Relaxed structures: In0.1875Ga0.8125As0.25Sb0.75/In0.6875Al0.3125As0.1875Sb0.8125 on GaSb(001)

Each layer is strained to the substrate's lattice, and an alloy is one quasirandom cell.

Bulk In0.6875Al0.3125As0.1875Sb0.8125, strained in its (001) plane (5 Al, 3 As, 11 In and 13 Sb atoms), relaxed in r2SCAN+rVV10:
32
Lattice="8.6394 0 0 0 8.6394 0 0 0 13.0904" pbc="T T T"
In 4.316 4.197 0.624
In 4.24 0.101 0.742
Al 0.002 4.282 0.719
In 0.075 0.022 0.833
Sb 2.09 4.307 2.315
Sb 6.551 4.293 2.341
As 2.181 0.017 2.385
Sb 6.454 0.021 2.412
In 2.129 2.084 3.996
In 2.142 6.562 3.982
In 6.522 2.158 4.124
In 6.51 6.481 4.108
Sb 4.292 2.141 5.727
Sb 4.284 6.515 5.75
Sb 0.042 2.043 5.837
Sb 0.05 6.609 5.865
In 4.326 4.317 7.408
In 8.634 4.301 7.43
In 4.248 0.023 7.523
Al 0.103 0.042 7.555
Sb 6.567 0.024 9.118
As 2.082 0.124 9.057
Sb 2.175 4.21 9.116
Sb 6.463 4.298 9.191
In 2.118 6.581 10.549
Al 2.224 2.051 10.637
Al 6.386 2.129 10.745
Al 6.507 6.504 10.655
As 4.273 2.093 12.077
Sb 0.022 2.193 12.177
Sb 4.363 6.52 12.17
Sb 8.583 6.428 12.277

A superlattice of the two layers (6 Al, 10 As, 19 Ga, 23 In and 38 Sb atoms), relaxed in r2SCAN:
96
Lattice="8.6394 0 0 0 8.6394 0 0 0 37.7555" pbc="T T T"
Ga 0.067 4.328 0.706
Ga 4.255 4.285 0.729
In 0.121 8.615 0.805
Ga 4.192 0.049 0.88
Sb 6.487 4.224 2.142
Sb 6.416 0.103 2.301
Sb 2.16 4.338 2.311
As 2.221 0.015 2.414
Ga 2.103 2.116 3.8
Ga 6.564 2.212 3.842
In 6.442 6.434 3.801
Ga 2.196 6.563 3.782
As 0.019 2.243 5.204
Sb 4.324 2.166 5.293
Sb 0.093 6.409 5.337
Sb 4.228 6.494 5.45
In 0.004 0.142 6.797
Ga 0.038 4.185 6.772
Ga 4.313 0.064 6.889
Ga 4.298 4.272 6.857
Sb 6.486 4.27 8.333
Sb 6.411 0.05 8.448
Sb 2.163 4.248 8.358
Sb 2.225 0.064 8.461
Ga 2.184 6.445 9.812
Ga 6.455 6.459 9.837
Ga 2.188 2.194 9.996
Ga 6.444 2.183 9.998
As 0.017 2.235 11.249
Sb 0.012 6.406 11.28
As 4.29 2.163 11.373
Sb 4.305 6.476 11.4
Ga 0.009 4.198 12.715
In 0.104 0.114 12.799
Ga 4.314 4.184 12.786
Ga 4.216 0.14 12.853
Sb 6.509 4.187 14.248
Sb 6.419 0.148 14.314
Sb 2.139 4.281 14.265
As 2.226 0.077 14.37
Ga 2.172 6.564 15.655
Ga 2.109 2.123 15.826
In 6.484 6.476 15.81
Ga 6.585 2.179 15.946
As 0.06 2.205 17.295
Sb 4.309 2.173 17.315
Sb 0.153 6.431 17.335
Sb 4.182 6.488 17.325
Al 0.062 4.198 18.783
In 0.107 0.099 18.913
In 4.187 0.012 19.044
In 4.292 4.328 19.046
Sb 6.661 4.338 20.501
Sb 6.508 8.618 20.544
As 2.105 0.033 20.617
Sb 1.997 4.288 20.574
In 2.12 2.077 22.241
In 6.528 2.151 22.221
In 2.064 6.567 22.181
In 6.598 6.491 22.303
Sb 4.332 2.146 23.884
Sb 4.293 6.511 23.851
Sb 8.635 2.023 24.012
Sb 0.058 6.6 24.123
In 4.332 4.336 25.55
In 4.262 0.004 25.649
In 8.624 4.262 25.619
Al 0.1 0.053 25.745
As 2.097 0.12 27.197
Sb 6.561 0.018 27.268
Sb 2.186 4.202 27.269
Sb 6.45 4.291 27.353
In 2.103 6.581 28.693
Al 2.226 2.037 28.776
Al 6.511 6.503 28.792
Al 6.385 2.116 28.886
As 4.275 2.054 30.191
Sb 0.019 2.185 30.32
Sb 4.367 6.538 30.282
Sb 8.569 6.425 30.425
In 4.32 4.185 31.745
Al 8.622 4.276 31.95
In 4.261 0.093 31.974
In 0.055 0.016 32.076
Sb 2.136 4.316 33.451
Sb 6.487 4.262 33.518
As 2.19 8.637 33.587
Sb 6.444 0.042 33.684
In 2.164 2.108 35.12
In 2.222 6.527 35.157
In 6.402 6.433 35.284
In 6.457 2.199 35.39
Sb 0.09 2.216 36.938
Sb 0.036 6.405 36.877
Sb 4.21 2.13 37.002
Sb 4.263 6.515 37.074
